Relaxed structures: I41/amd Sn(100) on P6/mmm La10Si8O3(10-10)

8 cells of Sn(100) on 3 of La10Si8O3(10-10), with [010] along [1-213]; the film is strained by +3.3% and −0.4% in the plane and −1.8% along its normal. The learned potential PET-MAD placed the film on the substrate, for up to three pairs of terminations. DFT then relaxed up to 6 Å on each side of the interface, with the rest of the substrate held and the rest of the film rigid, and the same atoms of each slab alone.

The interface (La60O18Si48Sn64), relaxed in r2SCAN+rVV10:
190
Lattice="4.6626 10.943 0 -13.9877 0 0 0 0 43.2" pbc="T T F"
La -6.989 8.602 6.928
La -2.327 8.602 6.928
La 2.336 8.602 6.928
O -9.319 8.011 7.101
O -4.657 8.011 7.101
O 0.006 8.011 7.101
La -9.319 5.757 7.709
La -4.657 5.757 7.709
La 0.006 5.757 7.709
Si -11.665 0.007 8.624
Si -7.002 0.007 8.624
Si -2.34 0.007 8.624
Si -11.654 4.306 9.333
Si -6.992 4.306 9.333
Si -2.329 4.306 9.333
La -9.326 1.981 9.501
La -4.663 1.981 9.501
La -0.001 1.981 9.501
Si -6.988 6.714 9.465
Si -2.326 6.714 9.465
Si 2.337 6.714 9.465
La -9.323 8.977 9.653
La -4.661 8.977 9.653
La 0.002 8.977 9.653
Si -11.656 3.156 11.467
Si -6.994 3.156 11.467
Si -2.331 3.156 11.467
La -9.324 5.479 11.525
La -4.662 5.479 11.525
La 0.001 5.479 11.525
La -11.659 0.04 11.643
La -6.997 0.04 11.643
La -2.334 0.04 11.643
Si -6.993 7.87 11.572
Si -2.33 7.87 11.572
Si 2.333 7.87 11.572
O -9.326 0.056 11.657
O -4.663 0.056 11.657
O -0.001 0.056 11.657
La -9.325 2.023 13.53
La -4.663 2.023 13.53
La 0 2.023 13.53
La -9.325 8.92 13.53
La -4.663 8.92 13.53
La 0 8.92 13.53
Si -11.656 4.281 13.601
Si -6.994 4.281 13.601
Si -2.331 4.281 13.601
Si -6.994 6.662 13.601
Si -2.331 6.662 13.601
Si 2.331 6.662 13.601
Si -11.656 0 14.698
Si -6.994 0 14.698
Si -2.331 0 14.698
La -9.325 5.471 15.521
La -4.663 5.471 15.521
La 0 5.471 15.521
La -11.656 2.736 16.278
O -9.325 2.736 16.278
La -6.994 2.736 16.278
O -4.663 2.736 16.278
La -2.331 2.736 16.278
O 0 2.736 16.278
O -9.325 8.207 16.278
La -6.994 8.207 16.278
O -4.663 8.207 16.278
La -2.331 8.207 16.278
O 0 8.207 16.278
La 2.331 8.207 16.278
La -9.325 0 17.035
La -4.663 0 17.035
La 0 0 17.035
Si -6.994 5.471 17.857
Si -2.331 5.471 17.857
Si 2.331 5.471 17.857
Si -11.656 1.19 18.954
Si -6.994 1.19 18.954
Si -2.331 1.19 18.954
La -9.325 3.448 19.026
La -4.663 3.448 19.026
La 0 3.448 19.026
La -9.325 7.495 19.026
La -4.663 7.495 19.026
La 0 7.495 19.026
Si -6.994 9.752 18.954
Si -2.331 9.752 18.954
Si 2.331 9.752 18.954
O -4.655 5.403 20.532
O -0.009 5.399 20.536
O -9.327 5.402 20.57
Si -11.669 2.382 20.993
Si -6.992 2.384 20.995
Si -2.331 2.388 20.995
La -6.984 5.511 20.975
La -2.331 5.518 20.998
La 2.321 5.514 20.979
La -9.323 0.009 21.073
La -4.659 0.014 21.075
La -0.003 0.013 21.063
Si -6.996 8.597 21.086
Si -2.333 8.604 21.094
Si 2.327 8.605 21.09
La -9.337 3.45 22.988
La -4.655 3.47 23.049
Si -11.659 1.226 23.055
Si -6.981 1.239 23.063
Si -2.326 1.224 23.05
La -0.007 3.459 23.054
Si -6.993 9.801 23.164
Si -2.324 9.812 23.172
Si 2.342 9.802 23.173
La -9.324 7.589 23.367
La 0.02 7.613 23.442
La -4.669 7.616 23.463
Si -6.992 5.492 23.906
Si 2.329 5.484 23.905
Si -2.327 5.511 23.954
La -0.005 0.306 24.948
La -9.326 0.263 24.959
La -4.651 0.345 24.985
O -9.349 2.67 25.177
O -4.568 2.717 25.196
O -0.02 2.7 25.241
La -11.619 3.095 26.03
La -7.119 3.118 26.033
La -2.324 3.156 26.075
Sn -2.296 6.776 26.22
Sn 2.309 6.462 26.326
Sn -7.031 6.581 26.266
Sn -9.462 8.41 26.686
Sn 0.148 8.469 26.694
Sn -4.699 8.393 26.858
Sn -7.043 10.623 27.362
Sn -2.346 10.726 27.43
Sn 2.394 10.721 27.49
Sn -5.223 4.964 28.193
Sn -9.442 1.443 28.302
Sn -4.94 1.858 28.256
Sn 0.151 1.545 28.393
Sn -9.236 4.479 28.368
Sn 0.915 4.695 28.624
Sn -2.201 5.104 28.769
Sn -8.901 7.372 29.289
Sn 0.147 7.516 29.391
Sn -4.877 8.264 29.783
Sn -7.205 2.984 30.164
Sn -7.507 9.862 30.212
Sn -1.583 10.034 30.266
Sn 3.351 10.585 30.352
Sn -3.918 0.862 30.719
Sn -10.976 4.617 30.733
Sn -6.64 5.992 30.675
Sn 2.662 7.671 30.778
Sn -8.998 0.166 30.865
Sn -11.84 1.799 30.931
Sn -0.883 2.996 30.858
Sn -2.422 7.105 30.888
Sn -3.969 3.886 31.029
Sn -3.612 1.044 33.648
Sn -6.526 2.412 33.648
Sn -9.44 3.78 33.648
Sn 1.634 5.148 33.648
Sn -1.281 6.516 33.648
Sn -4.195 7.884 33.648
Sn -7.109 9.252 33.648
Sn 3.965 10.62 33.648
Sn -10.354 0.935 33.651
Sn 0.719 2.303 33.651
Sn -2.195 3.671 33.651
Sn -5.109 5.038 33.651
Sn -8.023 6.406 33.651
Sn 3.05 7.774 33.651
Sn 0.136 9.142 33.651
Sn -2.778 10.51 33.651
Sn -9.005 0.302 36.344
Sn -2.058 0.32 36.342
Sn -11.919 1.67 36.344
Sn -4.972 1.688 36.342
Sn -0.845 3.037 36.344
Sn -7.886 3.056 36.342
Sn -10.8 4.424 36.342
Sn -3.759 4.405 36.344
Sn -6.673 5.773 36.344
Sn 0.274 5.792 36.342
Sn -9.587 7.141 36.344
Sn -2.64 7.16 36.342
Sn -5.554 8.528 36.342
Sn 1.486 8.509 36.344
Sn -8.469 9.896 36.342
Sn -1.428 9.877 36.344

The strained slab of I41/amd Sn(100) alone (Sn64), relaxed in r2SCAN+rVV10:
64
Lattice="4.6626 10.943 0 -13.9877 0 0 0 0 21.6" pbc="T T F"
Sn -10.462 0.993 6.666
Sn -3.441 0.979 6.664
Sn -6.355 2.349 6.663
Sn 0.61 2.359 6.665
Sn -9.269 3.717 6.662
Sn -2.303 3.727 6.664
Sn -5.217 5.096 6.665
Sn 1.804 5.083 6.663
Sn -8.131 6.465 6.666
Sn -1.11 6.451 6.664
Sn -4.023 7.82 6.662
Sn 2.941 7.831 6.665
Sn -6.937 9.188 6.662
Sn 0.027 9.199 6.663
Sn -2.886 10.568 6.666
Sn 4.136 10.554 6.664
Sn -9.046 0.327 9.313
Sn -1.943 0.274 9.311
Sn -4.857 1.644 9.31
Sn -11.961 1.694 9.312
Sn -7.77 3.012 9.309
Sn -0.888 3.061 9.311
Sn -10.684 4.38 9.309
Sn -3.801 4.429 9.311
Sn 0.389 5.746 9.31
Sn -6.715 5.798 9.312
Sn -2.526 7.115 9.31
Sn -9.63 7.165 9.312
Sn -5.439 8.484 9.309
Sn 1.442 8.532 9.31
Sn -8.353 9.851 9.31
Sn -1.47 9.901 9.311
Sn -10.322 0.926 12.254
Sn -3.579 1.035 12.252
Sn 0.751 2.294 12.254
Sn -6.493 2.403 12.252
Sn -2.163 3.662 12.254
Sn -9.408 3.771 12.252
Sn -5.077 5.029 12.254
Sn 1.666 5.139 12.252
Sn -7.991 6.397 12.254
Sn -1.248 6.507 12.252
Sn 3.083 7.765 12.254
Sn -4.162 7.875 12.252
Sn 0.169 9.133 12.254
Sn -7.076 9.242 12.252
Sn -2.746 10.501 12.254
Sn 3.997 10.61 12.252
Sn -8.972 0.292 14.948
Sn -2.025 0.311 14.945
Sn -11.886 1.66 14.948
Sn -4.939 1.679 14.945
Sn -7.853 3.047 14.945
Sn -0.813 3.028 14.948
Sn -10.767 4.415 14.945
Sn -3.727 4.396 14.948
Sn -6.641 5.764 14.948
Sn 0.306 5.783 14.945
Sn -9.555 7.132 14.948
Sn -2.608 7.151 14.945
Sn -5.522 8.518 14.945
Sn 1.519 8.5 14.948
Sn -8.436 9.886 14.945
Sn -1.396 9.868 14.948

The interface (La60O18Si48Sn64), relaxed in r2SCAN+rVV10:
190
Lattice="4.6626 10.943 0 -13.9877 0 0 0 0 43.2" pbc="T T F"
La -6.994 5.473 7.573
La -2.331 5.473 7.573
La 2.332 5.473 7.573
Si -11.659 2.28 7.692
Si -6.997 2.28 7.692
Si -2.334 2.28 7.692
Si -6.995 8.652 7.686
Si -2.332 8.652 7.686
Si 2.33 8.652 7.686
La -9.326 0.001 7.799
La -4.663 0.001 7.799
La -0.001 0.001 7.799
O -9.331 5.468 8.15
O -4.669 5.468 8.15
O -0.006 5.468 8.15
La -9.323 3.479 9.62
La -4.661 3.479 9.62
La 0.002 3.479 9.62
La -9.326 7.466 9.626
La -4.663 7.466 9.626
La -0.001 7.466 9.626
Si -11.656 1.182 9.748
Si -6.993 1.182 9.748
Si -2.331 1.182 9.748
Si -6.995 9.749 9.741
Si -2.333 9.749 9.741
Si 2.33 9.749 9.741
Si -6.999 5.471 10.823
Si -2.336 5.471 10.823
Si 2.326 5.471 10.823
La -4.664 10.942 11.677
La -0.001 10.942 11.677
La 4.662 10.942 11.677
La -11.656 2.736 12.433
O -9.325 2.736 12.433
La -6.994 2.736 12.433
O -4.663 2.736 12.433
La -2.331 2.736 12.433
O 0 2.736 12.433
O -9.325 8.207 12.433
La -6.994 8.207 12.433
O -4.663 8.207 12.433
La -2.331 8.207 12.433
O 0 8.207 12.433
La 2.331 8.207 12.433
La -9.325 5.471 13.19
La -4.663 5.471 13.19
La 0 5.471 13.19
Si -11.656 0 14.013
Si -6.994 0 14.013
Si -2.331 0 14.013
Si -11.656 4.281 15.11
Si -6.994 4.281 15.11
Si -2.331 4.281 15.11
Si -6.994 6.662 15.11
Si -2.331 6.662 15.11
Si 2.331 6.662 15.11
La -9.325 2.023 15.181
La -4.663 2.023 15.181
La 0 2.023 15.181
La -9.325 8.92 15.181
La -4.663 8.92 15.181
La 0 8.92 15.181
La -11.656 0 17.172
O -9.325 0 17.172
La -6.994 0 17.172
O -4.663 0 17.172
La -2.331 0 17.172
O 0 0 17.172
Si -11.656 3.091 17.172
Si -6.994 3.091 17.172
Si -2.331 3.091 17.172
La -9.325 5.471 17.172
La -4.663 5.471 17.172
La 0 5.471 17.172
Si -6.994 7.852 17.172
Si -2.331 7.852 17.172
Si 2.331 7.852 17.172
La -9.325 2.023 19.163
La -4.663 2.023 19.163
La 0 2.023 19.163
Si -11.656 4.281 19.234
Si -6.994 4.281 19.234
Si -2.331 4.281 19.234
Si -6.994 6.662 19.234
Si -2.331 6.662 19.234
Si 2.331 6.662 19.234
La -9.325 8.92 19.163
La -4.663 8.92 19.163
La 0 8.92 19.163
Si -2.375 0.017 20.301
Si -6.948 10.931 20.307
Si -2.334 10.941 20.3
La -9.334 5.438 21.108
La 0.011 5.495 21.111
La -4.66 5.475 21.158
O 0.013 2.591 21.535
O -9.34 8.391 21.517
O -9.355 2.769 21.616
O 0.036 8.195 21.622
La -7.036 2.733 21.925
O -4.662 2.824 21.865
O -4.666 8.129 21.884
La -2.285 8.207 21.936
La -11.68 2.819 21.97
La -2.28 2.779 21.979
La 2.362 8.123 21.983
La -7.052 8.155 21.985
La 4.656 10.941 22.632
La -4.618 0.036 22.683
La -4.698 10.889 22.691
Si -7.089 5.471 23.537
Si -2.249 5.469 23.522
Si 2.327 5.473 23.58
Si -11.663 1.168 24.448
Si -7.078 1.169 24.509
Si -7.016 9.73 24.535
Si -2.213 9.772 24.519
Si 2.318 9.762 24.478
Si -2.337 1.204 24.571
La -4.782 3.472 24.557
La -4.54 7.461 24.6
La -9.295 3.365 24.822
La -0.029 7.544 24.839
La 0.136 3.464 24.982
La -9.475 7.48 25.062
Sn -2.545 5.048 26.268
Sn -6.786 5.813 26.264
Sn -0.648 10.178 26.906
Sn -1.231 0.599 27.035
Sn -8.683 0.735 26.967
Sn -7.887 10.276 27.038
Sn -11.383 2.082 27.206
Sn -4.05 1.881 27.256
Sn -6.891 3.089 27.315
Sn 2.071 8.874 27.275
Sn 1.078 5.9 27.395
Sn -5.041 8.951 27.402
Sn -10.046 4.973 27.484
Sn -2.26 7.694 27.461
Sn -0.454 3.372 28.098
Sn -8.796 7.615 28.16
Sn -4.46 5.372 28.928
Sn -2.245 10.903 29.485
Sn -2.938 1.406 29.998
Sn -0.592 6.843 29.969
Sn -6.48 9.611 29.985
Sn -9.711 1.323 30.082
Sn -12.461 2.585 30.145
Sn -5.808 2.743 30.065
Sn -8.725 4.153 30.076
Sn 2.307 5.494 30.135
Sn -6.907 6.562 30.091
Sn -3.589 8.239 30.133
Sn 0.612 9.565 30.082
Sn -0.105 0.095 30.178
Sn -2.066 4.277 30.34
Sn 3.362 8.306 30.315
Sn -1.355 0.668 33
Sn -8.6 0.778 32.998
Sn -4.269 2.036 33
Sn -11.514 2.146 32.998
Sn -7.183 3.404 33
Sn -0.441 3.513 32.998
Sn -10.097 4.772 33
Sn -3.355 4.881 32.998
Sn 0.976 6.14 33
Sn -6.269 6.249 32.998
Sn -1.938 7.508 33
Sn -9.183 7.617 32.998
Sn -4.852 8.875 33
Sn 1.891 8.985 32.998
Sn -7.766 10.243 33
Sn -1.023 10.353 32.998
Sn -0.005 0.035 35.693
Sn -7.046 0.054 35.691
Sn -9.96 1.421 35.691
Sn -2.919 1.403 35.693
Sn -5.833 2.771 35.693
Sn 1.114 2.789 35.691
Sn -8.747 4.139 35.693
Sn -1.8 4.157 35.691
Sn -4.714 5.525 35.691
Sn 2.326 5.506 35.693
Sn -7.628 6.893 35.691
Sn -0.588 6.874 35.693
Sn -3.502 8.242 35.693
Sn 3.445 8.261 35.691
Sn -6.416 9.61 35.693
Sn 0.531 9.629 35.691

The interface (La60O18Si48Sn64), relaxed in r2SCAN+rVV10:
190
Lattice="4.6626 10.943 0 -13.9877 0 0 0 0 43.2" pbc="T T F"
Si -11.664 1.174 7.588
Si -7.001 1.174 7.588
Si -2.339 1.174 7.588
La -9.328 3.403 7.639
La -4.665 3.403 7.639
La -0.003 3.403 7.639
La -9.319 7.531 7.625
La -4.656 7.531 7.625
La 0.006 7.531 7.625
Si -6.999 9.74 7.569
Si -2.336 9.74 7.569
Si 2.327 9.74 7.569
Si -7.005 5.46 8.48
Si -2.343 5.46 8.48
Si 2.32 5.46 8.48
La -4.666 10.933 9.262
La -0.004 10.933 9.262
La 4.659 10.933 9.262
O -9.329 2.969 9.98
O -4.667 2.969 9.98
O -0.004 2.969 9.98
O -9.325 7.975 9.966
O -4.663 7.975 9.966
O 0 7.975 9.966
La -11.663 2.675 10.262
La -7.001 2.675 10.262
La -2.338 2.675 10.262
La -6.996 8.261 10.258
La -2.333 8.261 10.258
La 2.329 8.261 10.258
La -9.327 5.471 10.939
La -4.664 5.471 10.939
La -0.002 5.471 10.939
Si -7.002 10.94 11.813
Si -2.339 10.94 11.813
Si 2.323 10.94 11.813
Si -11.656 4.281 12.905
Si -6.994 4.281 12.905
Si -2.331 4.281 12.905
Si -6.994 6.662 12.905
Si -2.331 6.662 12.905
Si 2.331 6.662 12.905
La -9.325 2.023 12.976
La -4.663 2.023 12.976
La 0 2.023 12.976
La -9.325 8.92 12.976
La -4.663 8.92 12.976
La 0 8.92 12.976
La -11.656 0 14.967
O -9.325 0 14.967
La -6.994 0 14.967
O -4.663 0 14.967
La -2.331 0 14.967
O 0 0 14.967
Si -11.656 3.091 14.967
Si -6.994 3.091 14.967
Si -2.331 3.091 14.967
La -9.325 5.471 14.967
La -4.663 5.471 14.967
La 0 5.471 14.967
Si -6.994 7.852 14.967
Si -2.331 7.852 14.967
Si 2.331 7.852 14.967
La -9.325 2.023 16.958
La -4.663 2.023 16.958
La 0 2.023 16.958
Si -11.656 4.281 17.029
Si -6.994 4.281 17.029
Si -2.331 4.281 17.029
Si -6.994 6.662 17.029
Si -2.331 6.662 17.029
Si 2.331 6.662 17.029
La -9.325 8.92 16.958
La -4.663 8.92 16.958
La 0 8.92 16.958
Si -11.656 0 18.126
Si -6.994 0 18.126
Si -2.331 0 18.126
La -9.325 5.471 18.949
La -4.663 5.471 18.949
La 0 5.471 18.949
La -11.656 2.736 19.706
O -9.325 2.736 19.706
La -6.994 2.736 19.706
O -4.663 2.736 19.706
La -2.331 2.736 19.706
O 0 2.736 19.706
O -9.325 8.207 19.706
La -6.994 8.207 19.706
O -4.663 8.207 19.706
La -2.331 8.207 19.706
O 0 8.207 19.706
La 2.331 8.207 19.706
La -9.324 -0.001 20.474
La -4.669 0.016 20.493
La -9.319 10.926 20.493
Si -2.327 5.464 21.209
Si 2.328 5.478 21.209
Si -6.993 5.471 21.25
Si -11.656 1.156 22.391
Si -6.983 1.199 22.381
Si -2.327 1.178 22.427
Si -7.001 9.743 22.38
Si -2.331 9.786 22.391
Si 2.327 9.763 22.426
La -9.323 3.55 22.528
La -4.663 3.554 22.533
La 0.012 3.552 22.481
La -9.323 7.388 22.531
La -4.663 7.391 22.529
La -0.009 7.387 22.479
O 0.002 5.469 23.805
O -9.353 5.488 23.906
O -4.63 5.454 23.904
La -4.704 0.154 24.436
Si -11.654 2.371 24.43
Si -2.325 8.569 24.429
La -9.284 10.787 24.434
La -4.662 10.94 24.381
Si -7.054 2.361 24.457
Si -2.19 2.358 24.474
Si -6.939 8.579 24.455
Si 2.192 8.582 24.475
La -11.65 5.463 24.78
La -6.994 5.47 24.798
La -2.33 5.481 24.778
Sn 0.164 2.893 26.063
Sn -0.147 8.038 26.053
Sn -10.365 2.022 26.9
Sn -3.632 8.891 26.892
Sn -7.381 0.9 27.005
Sn -3.223 2.198 27.019
Sn 3.248 8.686 27.015
Sn -6.611 10.011 26.997
Sn -5.976 3.412 27.335
Sn -7.994 7.49 27.362
Sn -9.111 4.668 27.487
Sn -4.838 6.224 27.487
Sn -0.081 0.422 27.68
Sn 0.069 10.489 27.683
Sn -1.83 4.839 27.86
Sn 1.823 6.04 27.871
Sn -11.532 2.584 29.648
Sn -2.452 8.323 29.637
Sn -8.624 1.279 29.927
Sn -1.949 1.449 29.893
Sn 1.961 9.44 29.857
Sn -5.36 9.62 29.936
Sn -7.63 4.096 30.049
Sn -6.345 6.801 30.044
Sn -4.721 2.766 30.096
Sn -0.214 3.903 30.078
Sn 0.213 7.001 30.078
Sn -9.257 8.134 30.106
Sn -10.449 5.371 30.18
Sn -3.523 5.53 30.184
Sn -5.893 0.03 30.274
Sn -8.094 10.876 30.266
Sn -0.16 0.607 32.958
Sn -7.405 0.717 32.956
Sn -3.074 1.975 32.958
Sn -10.319 2.085 32.956
Sn -5.988 3.343 32.958
Sn 0.755 3.452 32.956
Sn -8.902 4.711 32.958
Sn -2.159 4.82 32.956
Sn 2.171 6.079 32.958
Sn -5.073 6.188 32.956
Sn -0.743 7.447 32.958
Sn -7.987 7.556 32.956
Sn -3.657 8.814 32.958
Sn 3.086 8.924 32.956
Sn -6.571 10.182 32.958
Sn 0.172 10.292 32.956
Sn -8.764 1.361 35.649
Sn -11.679 2.728 35.649
Sn -0.605 4.096 35.649
Sn -3.519 5.464 35.649
Sn -6.433 6.832 35.649
Sn -9.347 8.2 35.649
Sn 1.726 9.568 35.649
Sn -1.188 10.936 35.649
Sn -1.724 1.342 35.652
Sn -4.638 2.71 35.652
Sn -7.552 4.078 35.652
Sn -10.466 5.446 35.652
Sn 0.607 6.813 35.652
Sn -2.307 8.181 35.652
Sn -5.221 9.549 35.652
Sn -8.135 10.917 35.652
